Relaxed structures from a DFT study of Cl substituting for Al at the coincidence interface of Al-terminated θ-CuAl2(001) with O-terminated α-quartz SiO2(0001)

They can include metastable forms and reference structures, such as a clean host or a free molecule. Learned potentials proposed many of the starting structures, and made any amorphous part.

A slab (Al59ClCu30O60Si25, net moment 1.7 μB), relaxed in r2SCAN with the first 33 atoms held:
175
Lattice="6.0007 6.0007 0 -12.0015 6.0007 0 0 0 34.44" pbc="T T F"
Si 0.973 8.276 14.96
Si -8.948 5.575 15.169
Si -3.844 6.82 15.224
Si -0.735 3.488 15.343
Si -7.188 10.127 15.366
O -0.461 8.734 15.455
O -10.153 6.341 15.935
O -2.442 6.659 16.078
O 3.544 3.689 16.25
O -8.274 4.513 16.232
O -5.091 6.608 16.162
O 2.003 7.923 16.155
O 0.512 3.317 16.334
O -2.027 3.926 16.295
Al -1.923 8.589 16.326
O -5.868 10.186 16.315
Al -11.251 5.637 17.222
Cu -9.641 8.009 17.177
Al -3.192 2.905 17.411
Al -2.028 5.475 17.397
Cu 2.129 6.307 17.576
Al 0.736 4.32 17.81
Al -5.433 6.169 17.845
Al 3.356 4.197 17.956
Al -7.807 4.883 18.028
Cu -5.854 8.768 18.124
Cu 0.384 1.928 18.578
Cu -5.693 3.621 18.627
Al 4.371 6.695 18.581
Al -0.073 6.829 18.58
Al -7.758 7.617 18.769
Cu -3.624 4.786 19.001
Al -4.044 9.908 18.999
O -8.61 7.801 6.536
O -3.505 9.714 6.499
O -0.248 0.688 6.578
O -3.263 3.976 6.57
O 1.544 5.704 6.677
O -10.896 6.522 7.419
O -6.268 7.829 7.606
O -2.167 4.125 7.746
O 2.669 5.831 7.824
Si -4.077 9.252 7.903
Si -7.91 7.768 7.986
Si -3.748 4.031 8.113
O -5.754 9.1 8.078
Si -0.337 0.58 8.188
Si 1.14 5.421 8.218
O -3.461 7.804 8.328
O -4.452 5.329 8.74
O -4.343 2.747 8.84
O 0.854 3.963 8.791
O -8.239 6.421 8.815
O 5.202 5.304 8.991
O -8.241 9 8.991
O -0.69 1.847 9.103
O 0.29 6.514 9.058
O -3.821 10.294 9.144
Si -3.896 6.704 9.4
Si -0.032 3.113 9.838
Si -7.515 10.152 9.837
Si -8.954 5.437 9.857
Si 0.897 7.781 9.876
O -2.595 6.332 10.292
O -1.213 4.04 10.404
O -5.058 7.264 10.376
O -0.261 8.588 10.65
O 3.324 4.899 10.688
O -7.796 4.747 10.751
O -9.934 6.251 10.875
O 1.951 7.187 10.943
O -6.462 9.517 10.898
O 0.879 2.591 11.073
Si -1.938 5.21 11.224
Si -5.687 8.236 11.476
Si -6.908 3.724 11.588
Si 2.694 5.965 11.695
Si -10.466 7.372 11.903
O -3.104 4.444 12.048
O -0.882 5.973 12.181
O -5.738 4.553 12.346
O -6.721 7.33 12.342
O -4.51 8.785 12.451
O 1.608 5.117 12.572
O 3.809 6.691 12.604
O -1.876 9.013 12.703
O -9.25 7.947 12.827
O 0.418 0.739 12.908
Si -4.312 4.619 13.086
Si 0.269 5.689 13.271
Si -3.317 9.238 13.383
Si -7.779 7.762 13.475
Si -1.004 0.797 13.673
O -4.026 6.045 13.836
O -9.485 4.76 13.882
O 0.762 7.034 13.977
O -7.145 9.105 14.119
O -4.252 3.468 14.194
O -0.4 4.702 14.353
O -1.114 2.177 14.514
O -7.862 6.652 14.664
O 4.764 5.631 14.767
O -3.393 8.397 14.838
Cu -1.883 8.473 18.866
Cu -9.748 6.342 19.181
Cu -1.035 4.281 19.513
Cu -4.092 7.399 19.541
Cu 2.039 7.696 19.585
Cu -7.032 10.359 19.699
Al -2.117 6.319 20.622
Al 0.938 5.446 20.765
Al -6.025 8.345 20.849
Al -0.172 2.315 20.905
Al 2.865 3.508 20.93
Al -5.126 5.411 20.853
Al -0.105 8.397 20.877
Al -3.098 3.504 21.032
Al 3.905 6.31 21.083
Al -7.967 6.392 21.072
Al -2.887 9.227 21.106
Al -4.91 11.173 21.141
Cu -10.09 7.383 21.914
Cu -1.022 4.396 22.014
Cu 1.919 7.404 22.05
Cu -7.002 4.379 22.086
Cu -4.044 7.32 22.081
Cu -7.023 10.327 22.128
Al 1.02 3.406 23.229
Al -3.054 5.329 23.241
Al -0.047 6.376 23.248
Al -0.108 0.411 23.277
Al -2.003 2.314 23.272
Al -4.996 3.43 23.29
Al -9.087 5.304 23.312
Al -6.097 6.425 23.296
Al -8.052 8.32 23.259
Al -4.999 9.374 23.321
Al 2.894 5.298 23.351
Al -1.943 8.267 23.366
Cu -1.021 4.361 24.434
Cu -10.061 7.354 24.442
Cu -7.031 4.365 24.503
Cu -4.046 7.354 24.48
Cu 1.96 7.365 24.476
Cu -7.046 10.335 24.521
Al -0.13 2.265 25.562
Al -3.088 3.428 25.6
Al -8.018 6.408 25.634
Al -1.999 6.39 25.616
Al -4.994 11.304 25.632
Al 2.881 3.395 25.716
Al -4.993 5.313 25.651
Al 1.018 5.289 25.69
Al -6.101 8.282 25.675
Al -0.102 8.314 25.657
Al -3.093 9.409 25.655
Al 3.883 6.282 25.806
Cu -7.028 4.328 26.95
Cu -1.024 4.328 26.887
Cu -10.081 7.357 26.922
Cu -4.077 7.359 26.93
Cu 1.895 7.372 26.924
Cu -7.037 10.293 26.952
Al -0.163 0.384 27.869
Al -2.021 2.272 27.856
Al -4.885 3.483 27.884
Al -9.069 5.316 27.923
Al -3.05 5.33 27.913
Al -6.13 6.389 27.904
Al -0.213 6.46 27.861
Al -7.966 8.203 27.892
Al -2.039 8.294 27.917
Al -4.929 9.487 27.896
Al 0.675 3.078 28.111
Cl 1.415 3.858 29.963
